Relaxed structures from a DFT study of these cases:
- a Ga vacancy with added 3 H near the interface of amorphous Al2O3 on amorphous InGaZnO4
- a Ga vacancy near the interface of amorphous Al2O3 on amorphous InGaZnO4

They can include metastable forms and reference structures, such as a clean host or a free molecule. Learned potentials proposed many of the starting structures, and made any amorphous part.

A periodic cell (Al52Ga19H3In20O158Zn20), relaxed in r2SCAN:
272
Lattice="11 0 0 0 11 0 0 0 25.6374" pbc="T T T"
O 7.579 9.48 0.22
O 0.286 9.917 0.239
Ga 8.308 3.756 0.312
In 2.579 3.949 0.492
Zn 6.961 0.253 0.684
Zn 3.561 0.543 0.684
O 5.718 7.186 0.664
In 9.419 9.093 1.039
Ga 5.7 5.299 1.072
O 8.98 5.33 1.097
In 3.588 7.514 1.075
O 1.4 7.724 1.137
O 5.848 3.228 1.171
In 10.96 6.144 1.174
O 3.845 5.386 1.315
O 3.091 2.204 1.643
O 9.096 2.661 1.598
Zn 10.998 2.891 1.637
O 3.356 9.814 1.593
O 0.419 0.969 1.738
Zn 1.479 9.654 1.834
O 0.943 4.465 2.176
O 5.833 0.289 2.352
O 8.797 10.613 2.438
O 9.648 7.551 2.522
Ga 5.805 2.122 2.57
O 6.401 5.55 2.859
Zn 8.453 5.824 2.951
Ga 10.369 0.306 3.079
O 4.31 7.697 3.079
Ga 2.847 2.027 3.438
Zn 8.869 2.885 3.497
O 0.405 9.736 3.481
In 4.277 9.88 3.488
O 1.05 6.707 3.683
O 7.174 2.105 3.808
O 4.6 2.689 3.885
Ga 10.749 7.986 3.946
Zn 4.987 4.701 3.958
Ga 1.338 4.867 3.968
In 7.379 10.927 4.103
O 2.913 0.365 4.162
O 9.382 4.556 4.243
Zn 2.874 7.111 4.236
In 6.041 7.322 4.28
O 1.635 3.006 4.363
O 10.116 1.478 4.472
O 6.034 9.387 4.455
O 3.207 5.188 4.556
O 7.946 6.891 4.963
Zn 1.595 10.194 5.028
O 2.939 8.827 5.088
O 8.787 10.078 5.434
Ga 5.717 2.442 5.493
O 6.177 4.248 5.521
Zn 0.131 2.965 5.661
O 10.676 8.137 5.744
O 6.586 0.905 5.906
O 0.861 4.921 5.895
In 8.3 4.99 5.943
O 5.056 6.824 6.104
In 2.8 4.068 6.386
In 9.773 0.559 6.463
In 8.691 8.247 6.536
O 4.153 2.359 6.584
Zn 0.306 6.555 6.721
O 0.826 10.762 6.72
In 3.86 8.297 6.89
O 9.729 2.64 7.017
Zn 2.743 0.955 7.062
O 1.503 2.542 7.17
O 4.105 10.41 7.241
Zn 5.657 5.372 7.335
O 9.423 6.314 7.353
O 1.742 7.703 7.602
In 6.348 10.847 7.621
O 7.04 8.826 7.684
O 7.457 4.437 7.769
Ga 0.825 9.321 7.9
O 3.994 4.528 8.046
O 8.434 0.422 8.113
In 8.095 2.564 8.511
O 6.084 1.922 8.635
Ga 4.409 2.727 8.563
O 10.12 9.052 8.595
In 0.257 3.049 8.797
Zn 8.589 5.507 8.987
O 4.194 8.334 8.988
O 3.324 1.182 9.089
Ga 3.875 10.239 9.149
O 5.933 6.091 9.218
O 1.967 9.772 9.357
O 10.97 1.111 9.518
In 6.308 8.129 9.494
O 9.454 3.808 9.645
Zn 2.264 7.601 9.566
O 5.695 10.428 9.67
In 9.372 10.924 9.948
O 1.694 3.908 10.013
Zn 1.67 0.54 10.118
Ga 10 7.892 10.099
O 8.329 7.062 10.163
Ga 4.671 5.301 10.284
O 4.535 3.433 10.392
O 0.495 6.909 10.352
Zn 6.123 1.22 10.525
O 8.082 1.493 10.566
O 3.224 6.439 10.758
Ga 2.879 3.03 11.207
O 9.818 9.376 11.252
In 1.179 5.32 11.605
O 6.015 8.609 11.642
O 2.213 1.403 11.71
In 9.204 2.808 11.742
Zn 7.517 6.189 11.842
O 3.483 9.324 11.865
O 5.482 5.99 11.958
Ga 4.286 7.515 11.97
O 5.31 1.165 12.247
H 6.803 8.405 12.194
O 10.975 3.637 12.268
O 8.164 4.522 12.388
O 2.849 4.274 12.533
Zn 5.043 10.299 12.496
O 10.138 1.016 12.757
Ga 0.961 1.24 13.045
O 8.372 7.775 12.961
Ga 9.893 9.017 13.051
Zn 4.352 4.963 13.441
O 0.593 8.266 13.413
Ga 2.353 9.074 13.357
O 3.365 7.336 13.526
O 0.558 5.607 13.631
Ga 5.94 2.085 13.672
O 7.798 2.186 13.741
H 8.031 7.646 13.857
O 1.566 10.72 13.902
O 5.896 3.885 13.958
Al 0.07 3.978 14.067
Al 7.771 4.097 14.057
O 6.027 10.019 14.207
O 0.995 2.487 14.343
H 5.918 9.076 14.483
O 9.482 9.927 14.562
Al 0.63 6.967 14.656
In 9.31 1.075 14.783
O 9.438 3.784 14.843
O 7.49 5.639 15.028
O 3.108 9.202 15.145
O 5.327 1.487 15.358
O 4.114 5.645 15.356
Al 3.703 7.488 15.384
O 5.627 7.587 15.453
O 10.156 7.231 15.575
O 1.976 6.762 15.727
Al 1.939 10.414 15.664
Al 6.13 10.954 15.739
Al 5.829 5.762 15.842
O 3.066 3.383 15.853
Al 9.811 8.974 16.029
Al 1.415 2.505 16.09
O 0.664 4.251 16.07
Al 2.454 5.041 16.09
O 7.801 0.318 16.206
Al 8.604 6.503 16.166
O 2.244 0.976 16.317
Al 4.606 2.787 16.425
O 8.192 8.278 16.409
O 0.441 9.658 16.384
O 10.53 1.857 16.473
Al 9.832 3.565 16.67
O 5.76 4.129 16.768
Al 6.496 8.235 16.941
O 5.501 9.789 16.883
O 8.075 2.81 17.241
O 8.971 5.121 17.222
O 6.779 6.354 17.397
O 3.905 7.643 17.375
Al 7.29 4.335 17.637
O 2.702 10.151 17.724
Al 7.904 1.154 17.773
O 4.309 1.928 17.927
O 2.505 5.196 17.868
Al 4.154 9.286 17.893
O 1.543 2.564 18.071
Al 0.957 9.574 18.104
Al 2.639 1.041 18.15
Al 2.696 6.852 18.386
O 10.332 3.498 18.513
O 1.35 7.94 18.594
O 10.184 9.089 18.615
O 6.5 0.541 18.662
Al 10.888 1.778 18.658
Al 1.157 4.286 18.668
O 6.728 8.484 18.734
O 9.319 0.81 18.765
O 0.856 0.199 18.854
O 0.129 5.735 18.94
Al 9.465 5.025 19.236
Al 7.218 6.788 19.174
Al 10.69 7.433 19.315
O 7.486 4.709 19.361
O 8.951 6.818 19.362
Al 5.123 1.507 19.477
O 4.545 9.336 19.667
Al 9.472 10.306 19.68
Al 6.377 9.963 19.797
O 3.345 0.882 19.891
O 3.445 6.726 19.986
O 1.893 4.226 20.366
O 5.946 6.372 20.35
O 0.447 1.915 20.466
O 5.983 2.792 20.47
O 7.983 10.166 20.527
Al 0.964 0.197 20.738
Al 6.163 4.611 20.792
Al 4.843 7.751 20.757
O 5.569 0.342 20.89
O 2.06 9.759 20.872
O 9.78 4.69 20.967
O 0.104 7.472 21.043
Al 3.754 10.468 20.962
Al 2.953 5.46 21.095
O 10.429 10.385 21.114
Al 1.307 2.988 21.496
O 6.204 8.754 21.485
O 4.389 4.567 21.657
Al 6.6 1.645 21.824
Al 0.064 5.77 21.835
Al 1.667 8.167 21.794
O 3.613 8.242 22.024
O 1.829 6.272 22.187
Al 7.59 9.601 22.152
O 8.265 2.331 22.259
O 7.191 4.849 22.31
Al 8.869 4.18 22.402
O 2.705 2.444 22.51
O 1 0.474 22.556
O 0.459 3.974 22.655
O 3.873 10.925 22.774
Al 4.154 3.357 22.925
Al 10.608 10.241 22.893
O 6.992 0.093 23.021
O 9.063 9.071 23.009
O 5.618 2.384 23.139
O 9.793 5.923 23.115
Al 2.476 0.848 23.32
O 0.773 8.862 23.291
O 5.031 6.437 23.622
Al 4.154 7.908 23.644
Al 6.586 5.757 23.714
Al 9.288 7.454 23.772
Al 5.355 10.826 23.755
Al 8.704 1.714 23.88
O 9.999 0.529 24.206
O 9.318 3.533 24.211
O 7.588 7.16 24.2
Al 0.102 3.944 24.341
O 5.364 9.121 24.264
O 4.069 3.474 24.691
O 2.837 8.048 24.774
O 2.157 0.534 24.981
Al 5.72 2.639 25.027
Al 1.054 8.394 25.02
O 6.707 4.606 25.1
O 5.205 0.808 25.242
O 7.507 1.949 25.189
O 1.001 5.158 25.222
O 10.277 7.662 25.236
Al 6.567 8.218 25.205
O 0.598 2.582 25.345
Al 0.449 0.75 25.506

A periodic cell (Al52Ga19H3In20O158Zn20, charge +2), relaxed in r2SCAN:
272
Lattice="11 0 0 0 11 0 0 0 25.6374" pbc="T T T"
O 7.589 9.48 0.245
Ga 8.279 3.744 0.332
O 0.295 9.927 0.282
In 2.587 3.941 0.511
Zn 6.931 0.244 0.674
Zn 3.567 0.525 0.691
O 5.709 7.174 0.666
Ga 5.706 5.29 1.097
O 8.979 5.312 1.103
In 3.58 7.496 1.105
In 9.425 9.094 1.098
O 5.908 3.221 1.185
In 10.963 6.138 1.174
O 1.398 7.718 1.158
O 3.854 5.37 1.347
O 3.119 2.193 1.642
O 9.085 2.67 1.63
O 3.378 9.787 1.592
Zn 10.992 2.891 1.663
O 0.431 0.978 1.779
Zn 1.503 9.632 1.872
O 0.936 4.469 2.194
O 5.842 0.282 2.341
O 8.847 10.581 2.536
Ga 5.836 2.103 2.585
O 9.68 7.517 2.553
O 6.416 5.536 2.889
Zn 8.471 5.796 2.967
Ga 10.429 0.284 3.148
O 4.344 7.683 3.108
Ga 2.878 2 3.437
Zn 8.884 2.821 3.546
O 0.449 9.702 3.53
In 4.347 9.873 3.471
O 1.119 6.707 3.733
O 7.176 2.064 3.87
O 4.629 2.671 3.899
Zn 5.008 4.678 3.986
Ga 1.361 4.858 3.983
Ga 10.781 7.948 3.985
O 2.953 0.329 4.141
O 9.381 4.52 4.242
In 7.465 10.903 4.216
Zn 2.936 7.101 4.31
In 6.085 7.313 4.317
O 1.672 2.988 4.359
O 10.128 1.438 4.547
O 6.096 9.377 4.452
O 3.232 5.167 4.587
O 7.977 6.878 5.025
Zn 1.672 10.152 5.048
O 3.044 8.819 5.147
Ga 5.744 2.37 5.506
Zn 0.146 2.886 5.641
O 6.182 4.2 5.572
O 8.849 10.065 5.583
O 10.694 8.064 5.787
O 0.855 4.862 5.907
O 6.625 0.86 5.998
In 8.343 4.973 5.955
O 5.082 6.779 6.128
In 2.803 3.994 6.37
O 4.155 2.278 6.578
In 8.739 8.222 6.648
In 9.867 0.489 6.666
Zn 0.329 6.493 6.761
O 0.921 10.676 6.759
In 3.937 8.273 6.962
Zn 2.755 0.849 7.133
O 9.741 2.604 7.053
O 1.519 2.477 7.16
Zn 5.666 5.301 7.316
O 9.43 6.237 7.402
O 4.186 10.347 7.42
O 1.8 7.631 7.605
O 7.024 8.761 7.75
In 6.373 10.79 7.735
O 7.478 4.381 7.771
Ga 0.843 9.225 7.938
O 4.003 4.457 8.057
O 8.443 0.352 8.27
In 8.096 2.495 8.506
Ga 4.397 2.639 8.515
O 6.077 1.854 8.64
O 10.139 8.909 8.585
In 0.241 3.012 8.749
Zn 8.506 5.493 9.026
O 3.326 1.134 9.13
O 4.223 8.229 9.069
O 5.969 5.984 9.204
O 10.957 0.999 9.262
O 1.962 9.688 9.419
Ga 3.886 10.122 9.361
Zn 2.276 7.514 9.556
In 6.378 8.03 9.568
O 9.453 3.811 9.652
O 5.716 10.367 9.895
Zn 1.617 0.519 10.036
O 1.676 3.812 10.02
Ga 4.689 5.193 10.241
Ga 9.995 7.845 10.174
In 9.399 10.996 10.195
O 0.508 6.832 10.303
O 8.341 6.966 10.27
O 4.577 3.329 10.373
Zn 6.041 1.372 10.565
O 8.016 1.592 10.612
O 3.216 6.317 10.742
Ga 2.937 2.932 11.155
O 9.676 9.253 11.343
In 1.255 5.264 11.52
O 2.228 1.342 11.653
In 9.034 3.033 11.661
O 6.07 8.197 11.67
O 3.644 9.371 11.708
Ga 4.342 7.406 11.909
O 5.353 5.722 12.011
Zn 7.293 6.371 12.095
Zn 5.487 10.091 12.123
O 10.344 0.594 12.177
O 5.22 1.054 12.225
O 10.954 3.328 12.313
O 7.987 4.589 12.475
O 2.773 4.103 12.567
Ga 0.842 1.498 12.804
Ga 10.619 9.856 12.912
O 0.779 8.36 13.145
Ga 2.528 9.193 13.204
Zn 4.401 4.609 13.43
O 0.393 5.575 13.406
O 3.42 7.456 13.454
H 8.365 8.059 13.531
O 7.943 2.073 13.732
O 1.355 10.744 13.728
Ga 6.077 1.539 13.791
O 7.977 7.21 13.765
H 7.362 10.232 13.906
O 6.43 10.5 13.874
O 5.82 3.438 13.968
Al 7.583 3.945 14.095
Al 10.939 3.977 14.061
Al 0.607 7.03 14.321
O 0.472 2.22 14.438
O 9.49 10.07 14.4
H 6.131 7.734 14.613
O 9.32 3.93 14.817
In 9.383 1.163 14.97
O 3.02 9.288 15.069
O 7.166 5.349 15.206
O 4.022 5.65 15.269
O 10.177 7.34 15.258
Al 3.532 7.517 15.278
O 5.595 7.603 15.417
Al 8.562 6.546 15.525
O 1.867 6.747 15.487
Al 1.783 10.458 15.511
O 5.336 1.425 15.558
O 2.943 3.362 15.742
Al 9.758 8.989 15.813
O 0.596 4.267 15.867
Al 2.345 5.054 15.963
Al 5.604 5.726 16.011
Al 1.284 2.508 16.104
O 2.079 0.963 16.286
O 8.184 8.251 16.279
O 0.331 9.719 16.326
O 7.946 0.37 16.372
Al 4.5 2.805 16.398
Al 6.17 0.278 16.57
Al 9.762 3.8 16.646
O 10.422 1.991 16.665
O 5.577 4.143 16.916
O 5.488 9.722 16.923
O 8.938 5.41 17.023
Al 6.582 8.254 16.983
O 8.077 3.04 17.133
O 3.767 7.638 17.235
Al 7.272 4.576 17.478
O 6.506 6.433 17.474
O 2.344 5.25 17.744
Al 8.048 1.446 17.808
O 2.658 10.177 17.758
O 4.122 1.951 17.898
Al 4.069 9.247 17.857
O 1.48 2.645 18.04
Al 2.526 1.044 18.141
Al 0.873 9.643 18.057
O 6.415 0.903 18.288
Al 2.591 6.873 18.337
O 10.3 3.685 18.483
O 1.265 7.989 18.516
Al 10.847 1.906 18.664
Al 1.131 4.34 18.719
O 10.151 9.201 18.687
O 0.8 0.281 18.818
O 6.812 8.528 18.756
O 9.269 1.013 18.949
O 0.152 5.814 19.131
Al 7.198 6.789 19.184
O 7.5 4.804 19.274
Al 9.43 5.118 19.304
Al 10.637 7.541 19.338
Al 5.051 1.599 19.402
O 8.933 6.884 19.437
O 4.507 9.269 19.645
Al 9.427 10.42 19.721
O 3.266 0.926 19.9
O 3.395 6.719 19.916
Al 6.322 9.79 19.94
O 5.969 2.82 20.439
O 1.927 4.213 20.352
O 5.916 6.393 20.362
O 0.433 1.987 20.452
O 7.929 10.22 20.535
Al 0.948 0.254 20.718
O 5.582 0.345 20.678
Al 6.141 4.633 20.781
Al 4.768 7.714 20.768
O 2.027 9.778 20.852
Al 3.708 10.499 20.898
O 9.737 4.696 21.001
Al 2.933 5.474 21.072
O 0.069 7.551 21.077
O 10.401 10.466 21.142
Al 1.321 3.003 21.517
O 6.178 8.755 21.488
O 4.373 4.601 21.65
Al 6.591 1.655 21.795
Al 0.02 5.787 21.841
Al 1.648 8.22 21.819
O 3.574 8.213 22.035
O 1.781 6.303 22.128
Al 7.591 9.614 22.175
O 8.253 2.335 22.268
O 7.168 4.862 22.302
Al 8.834 4.18 22.429
O 1.018 0.529 22.531
O 2.718 2.478 22.529
O 0.471 4.01 22.657
O 3.892 10.946 22.703
Al 4.161 3.397 22.937
Al 10.616 10.293 22.909
O 6.917 0.097 22.954
O 9.06 9.097 23.018
O 5.613 2.402 23.113
O 9.773 5.958 23.125
Al 2.497 0.867 23.308
O 0.777 8.914 23.314
O 5.016 6.434 23.613
Al 6.577 5.768 23.72
Al 4.138 7.902 23.664
Al 5.328 10.822 23.748
Al 9.274 7.481 23.798
Al 8.737 1.749 23.89
O 10.018 0.548 24.214
O 9.327 3.544 24.213
O 7.569 7.182 24.201
Al 0.118 3.944 24.349
O 5.355 9.122 24.267
O 4.089 3.493 24.705
O 2.823 8.039 24.788
O 2.171 0.527 24.967
Al 5.727 2.643 25.02
Al 1.049 8.414 25.048
O 6.706 4.609 25.097
O 5.197 0.815 25.221
O 7.515 1.943 25.18
O 1.015 5.158 25.229
Al 6.561 8.23 25.229
O 10.272 7.682 25.256
O 0.601 2.583 25.367
Al 0.474 0.751 25.54

A periodic cell (Al52Ga19H3In20O158Zn20, charge +1, net moment 1 μB), relaxed in r2SCAN:
272
Lattice="11 0 0 0 11 0 0 0 25.6374" pbc="T T T"
O 7.574 9.491 0.234
Ga 8.292 3.754 0.33
O 0.281 9.932 0.258
In 2.568 3.952 0.516
Zn 6.949 0.263 0.689
Zn 3.553 0.548 0.694
O 5.703 7.188 0.659
Ga 5.692 5.303 1.08
O 8.974 5.328 1.101
In 3.578 7.516 1.081
O 1.396 7.732 1.144
In 9.415 9.103 1.062
O 5.86 3.231 1.18
In 10.954 6.151 1.174
O 3.839 5.389 1.33
O 9.081 2.655 1.613
O 3.356 9.825 1.61
O 3.102 2.205 1.66
Zn 10.982 2.902 1.659
O 0.419 0.983 1.764
Zn 1.48 9.657 1.848
O 0.936 4.477 2.184
O 5.841 0.292 2.365
O 9.658 7.547 2.527
O 8.808 10.609 2.476
Ga 5.8 2.123 2.579
O 6.397 5.55 2.861
Zn 8.455 5.817 2.957
Ga 10.383 0.304 3.11
O 4.307 7.704 3.082
Ga 2.852 2.016 3.452
Zn 8.871 2.862 3.516
O 0.419 9.732 3.501
In 4.282 9.884 3.504
O 1.066 6.708 3.706
O 7.159 2.113 3.839
O 4.604 2.687 3.902
Zn 4.988 4.695 3.958
Ga 1.335 4.868 3.982
Ga 10.758 7.98 3.953
In 7.394 10.928 4.135
O 2.923 0.366 4.212
O 9.398 4.541 4.241
Zn 2.888 7.109 4.257
In 6.037 7.321 4.273
O 1.631 3.007 4.35
O 10.111 1.457 4.514
O 6.045 9.388 4.465
O 3.213 5.181 4.572
O 7.945 6.872 4.941
O 2.965 8.822 5.113
Zn 1.601 10.164 5.057
Ga 5.762 2.436 5.489
O 6.184 4.257 5.53
O 8.788 10.075 5.479
Zn 0.15 2.926 5.645
O 10.668 8.128 5.751
O 0.873 4.91 5.923
In 8.317 4.979 5.935
O 6.633 0.91 5.953
O 5.059 6.813 6.101
In 2.824 4.07 6.393
In 9.808 0.511 6.543
In 8.673 8.219 6.506
O 4.194 2.372 6.594
Zn 0.314 6.558 6.73
O 0.85 10.723 6.753
In 3.88 8.29 6.912
Zn 2.796 0.921 7.05
O 9.78 2.612 7.039
O 1.561 2.52 7.147
Zn 5.683 5.35 7.299
O 9.412 6.31 7.339
O 4.157 10.392 7.29
O 1.738 7.71 7.623
O 7.048 8.794 7.687
In 6.399 10.819 7.658
O 7.493 4.38 7.761
Ga 0.826 9.325 7.984
O 4.012 4.517 8.105
O 8.477 0.377 8.205
In 8.135 2.513 8.489
Ga 4.437 2.678 8.545
O 6.114 1.89 8.639
In 0.288 3.012 8.741
O 10.169 9.062 8.773
Zn 8.579 5.503 8.963
O 4.216 8.291 9.008
O 3.354 1.162 9.09
O 5.964 6.057 9.178
Ga 3.905 10.197 9.204
O 0.027 1.045 9.354
O 2.003 9.754 9.42
In 6.359 8.088 9.5
O 9.507 3.816 9.637
Zn 2.254 7.598 9.571
O 5.72 10.402 9.743
Zn 1.697 0.569 10.098
O 1.68 3.836 10.062
Ga 4.629 5.253 10.129
In 9.478 10.913 10.116
O 8.329 6.98 10.198
Ga 9.979 7.851 10.235
O 4.573 3.387 10.387
O 0.495 6.865 10.365
Zn 6.148 1.249 10.512
O 8.11 1.526 10.583
O 3.191 6.368 10.726
Ga 2.956 2.998 11.202
O 9.567 9.207 11.455
In 9.152 2.953 11.616
In 1.257 5.296 11.556
O 5.995 8.434 11.603
O 2.34 1.37 11.721
Zn 7.35 6.176 11.85
O 3.563 9.341 11.786
O 5.392 5.809 11.901
Ga 4.341 7.444 11.886
O 10.437 0.532 12.164
O 5.37 1.085 12.233
Zn 5.285 10.172 12.291
O 0.018 3.269 12.365
O 8.223 4.592 12.45
H 8.148 8.372 12.496
O 2.794 4.17 12.612
Ga 0.914 1.434 12.845
O 7.561 7.781 13.015
Ga 10.614 9.826 12.953
O 0.735 8.295 13.246
Ga 2.486 9.097 13.269
Zn 4.415 4.819 13.381
O 0.35 5.528 13.446
O 3.462 7.365 13.474
Ga 6.065 1.901 13.677
O 7.954 2.108 13.706
O 1.385 10.682 13.78
O 5.939 3.716 13.937
H 7.165 9.743 13.97
Al 10.984 3.913 14.119
Al 7.746 4.062 14.065
O 6.346 10.236 14.13
Al 0.588 6.945 14.401
O 9.512 10.063 14.447
O 0.519 2.16 14.47
H 6.132 7.792 14.581
O 9.361 3.802 14.935
In 9.365 1.151 14.983
O 7.384 5.585 15.04
O 3.073 9.23 15.088
O 4.111 5.634 15.321
O 10.12 7.236 15.322
Al 3.589 7.467 15.31
O 5.369 1.431 15.384
O 5.65 7.575 15.398
O 1.91 6.691 15.508
Al 1.843 10.402 15.574
O 3.028 3.319 15.761
Al 9.781 8.957 15.817
Al 6.205 10.929 15.783
O 0.682 4.219 15.883
Al 5.774 5.681 15.912
Al 2.426 5.002 15.996
Al 8.635 6.472 15.978
Al 1.345 2.471 16.117
O 7.86 0.3 16.307
O 2.16 0.939 16.282
O 8.204 8.232 16.333
O 0.371 9.636 16.336
Al 4.569 2.725 16.396
O 10.473 1.902 16.674
Al 9.725 3.59 16.761
O 5.71 4.08 16.798
O 5.516 9.717 16.838
Al 6.564 8.227 17.002
O 8.908 5.189 17.194
O 8.032 2.833 17.3
O 3.846 7.633 17.255
O 6.619 6.375 17.432
Al 7.24 4.365 17.671
O 2.675 10.137 17.701
O 2.434 5.211 17.772
Al 4.127 9.271 17.844
Al 7.878 1.172 17.865
O 4.249 1.892 17.904
O 1.526 2.6 18.043
Al 2.584 1.011 18.146
Al 0.908 9.584 18.079
Al 2.669 6.848 18.348
O 10.312 3.565 18.536
O 1.328 7.941 18.532
O 6.441 0.53 18.649
Al 10.854 1.809 18.666
Al 1.154 4.308 18.699
O 10.19 9.122 18.685
O 0.845 0.228 18.822
O 6.782 8.503 18.754
O 9.285 0.857 18.857
O 0.128 5.763 18.965
Al 7.208 6.786 19.212
Al 9.461 5.07 19.293
Al 10.683 7.465 19.336
O 7.476 4.75 19.377
O 8.941 6.838 19.393
Al 5.068 1.506 19.478
O 4.531 9.318 19.623
Al 9.45 10.328 19.727
Al 6.353 9.964 19.824
O 3.3 0.876 19.89
O 3.434 6.718 19.937
O 0.453 1.943 20.45
O 1.909 4.232 20.36
O 5.924 6.382 20.369
O 5.964 2.795 20.451
O 7.954 10.206 20.554
Al 0.962 0.218 20.734
Al 6.132 4.617 20.821
Al 4.821 7.758 20.75
O 5.525 0.345 20.882
O 2.037 9.76 20.859
O 9.775 4.7 21
Al 3.732 10.461 20.962
Al 2.949 5.479 21.093
O 0.097 7.487 21.059
O 10.423 10.422 21.138
Al 1.31 2.997 21.507
O 6.182 8.774 21.463
O 4.378 4.577 21.658
Al 6.58 1.647 21.831
Al 1.647 8.189 21.808
Al 0.06 5.786 21.869
O 3.6 8.252 22.011
O 1.831 6.291 22.184
Al 7.568 9.611 22.171
O 8.247 2.341 22.266
O 7.177 4.862 22.319
Al 8.85 4.19 22.426
O 1.002 0.506 22.548
O 2.709 2.458 22.514
O 0.476 3.997 22.665
O 3.853 10.923 22.776
Al 4.143 3.38 22.944
Al 10.603 10.27 22.91
O 6.956 0.102 23.017
O 9.049 9.088 23.015
O 5.606 2.404 23.138
O 9.785 5.942 23.135
Al 2.472 0.864 23.329
O 0.767 8.89 23.302
O 5.014 6.441 23.602
Al 4.141 7.915 23.642
Al 6.571 5.771 23.726
Al 9.275 7.473 23.788
Al 5.332 10.83 23.765
Al 8.706 1.734 23.887
O 9.999 0.546 24.213
O 9.317 3.542 24.212
O 7.572 7.177 24.203
O 5.359 9.124 24.26
Al 0.102 3.953 24.352
O 4.061 3.485 24.708
O 2.828 8.061 24.774
O 2.149 0.548 24.988
Al 5.713 2.649 25.033
Al 1.046 8.413 25.033
O 6.695 4.614 25.104
O 5.194 0.818 25.245
O 7.501 1.958 25.19
O 1.001 5.17 25.227
O 10.269 7.681 25.246
Al 6.559 8.233 25.219
O 0.59 2.595 25.366
Al 0.447 0.763 25.531
